Relaxed structures: In0.4375Ga0.5625As0.4375Sb0.5625/In0.125Al0.75Ga0.125As0.1875Sb0.8125 on InAs(001)

Each layer is strained to the substrate's lattice, and an alloy is one quasirandom cell.

Bulk In0.125Al0.75Ga0.125As0.1875Sb0.8125, strained in its (001) plane (12 Al, 3 As, 2 Ga, 2 In and 13 Sb atoms), relaxed in r2SCAN+rVV10:
32
Lattice="8.6069 0 0 0 8.6069 0 0 0 12.2578" pbc="T T T"
Al 4.278 4.393 0.691
Al 4.264 8.502 0.668
In 0.024 0.008 0.791
Al 0.011 4.303 0.814
Sb 2.185 4.327 2.324
Sb 6.411 4.341 2.296
Sb 2.275 8.573 2.394
Sb 6.326 8.566 2.368
Al 2.184 2.16 3.831
Al 6.422 2.178 3.852
Al 2.265 6.435 3.95
Al 6.337 6.421 3.964
Sb 0.029 2.168 5.383
Sb 4.277 2.179 5.41
Sb 0.014 6.439 5.393
As 4.285 6.415 5.411
Al 4.286 8.499 6.788
Al 4.198 4.398 6.888
Ga 0.025 8.596 6.901
Al 0.138 4.319 6.993
Sb 6.429 0.044 8.342
Sb 6.429 4.261 8.32
As 2.215 4.354 8.411
Sb 2.188 8.579 8.422
Al 2.195 2.278 9.819
Al 6.422 2.169 9.91
Ga 2.242 6.37 9.932
In 6.344 6.442 10.021
Sb 0.024 2.255 11.381
Sb 4.281 2.159 11.467
Sb 0.102 6.36 11.461
As 4.179 6.433 11.527

A superlattice of the two layers (19 Al, 14 As, 17 Ga, 12 In and 34 Sb atoms), relaxed in r2SCAN:
96
Lattice="8.6069 0 0 0 8.6069 0 0 0 36.6823" pbc="T T T"
In 8.543 4.287 0.684
Ga 4.343 4.377 0.669
Ga 8.571 0.01 0.845
Ga 4.312 8.567 0.785
As 2.157 0.072 2.132
Sb 2.237 4.218 2.198
As 6.421 8.601 2.223
Sb 6.344 4.317 2.357
Ga 2.137 2.031 3.665
Ga 6.463 2.007 3.721
In 2.191 6.557 3.693
Ga 6.388 6.605 3.716
As 0.016 2.062 4.993
Sb 8.504 6.486 5.223
Sb 4.28 2.079 5.28
Sb 4.377 6.507 5.419
In 8.567 4.107 6.661
In 0.061 0.144 6.809
Ga 4.35 4.25 6.827
Ga 4.232 0.04 6.943
As 2.215 0.058 8.328
Sb 2.194 4.281 8.332
Sb 6.387 0.131 8.426
Sb 6.421 4.153 8.47
In 2.111 6.588 9.925
In 2.197 2.058 10.032
In 6.521 6.485 10.018
Ga 6.419 2.094 10.129
As 8.524 2.024 11.438
As 0.035 6.631 11.545
As 4.394 2.09 11.568
Sb 4.288 6.488 11.687
In 8.603 4.297 12.802
Ga 4.328 4.136 12.946
Ga 8.58 0.069 12.993
Ga 4.339 0.144 13.127
As 2.114 0.173 14.373
Sb 2.212 4.166 14.447
As 6.5 0.064 14.473
Sb 6.412 4.286 14.506
In 2.194 6.587 15.829
Ga 6.428 6.585 15.847
Ga 2.052 2.051 15.998
Ga 6.554 2.069 15.982
As 8.599 2.168 17.427
Sb 8.522 6.395 17.398
Sb 4.313 2.088 17.451
Sb 4.404 6.519 17.521
Al 8.585 4.196 18.889
In 8.569 0.045 19.015
Al 4.33 4.279 18.959
Al 4.351 0.024 19.097
Sb 2.142 4.313 20.471
Sb 6.469 4.28 20.54
Sb 2.225 8.581 20.631
Sb 6.391 0.003 20.757
Al 2.151 2.18 22.056
Al 2.244 6.41 22.147
Al 6.459 2.21 22.2
Al 6.358 6.381 22.207
Sb 4.247 2.188 23.649
Sb 0.025 6.418 23.645
As 4.273 6.397 23.621
Sb 0.06 2.18 23.691
Al 4.276 8.49 25.013
Al 4.186 4.4 25.131
Ga 0.033 8.579 25.16
Al 0.147 4.328 25.273
Sb 6.419 0.04 26.587
Sb 6.421 4.266 26.568
As 2.218 4.359 26.668
Sb 2.196 8.572 26.68
Al 2.189 2.286 28.068
Al 6.418 2.175 28.159
Ga 2.242 6.36 28.185
In 6.344 6.439 28.281
Sb 0.023 2.269 29.644
Sb 4.271 2.182 29.712
Sb 0.111 6.352 29.723
As 4.166 6.412 29.774
Al 4.235 8.5 31.114
Al 4.263 4.397 31.236
In 0.055 0.011 31.296
Al 0.017 4.311 31.36
Sb 6.403 4.363 32.838
Sb 6.298 8.543 32.764
Sb 2.185 4.332 32.91
Sb 2.31 8.581 32.903
Al 6.387 2.11 34.26
Al 2.202 2.133 34.399
Al 2.294 6.478 34.512
Al 6.3 6.497 34.463
Sb 8.553 2.014 35.791
Sb 8.587 6.589 35.85
Sb 4.347 2.146 35.933
As 4.313 6.487 35.996
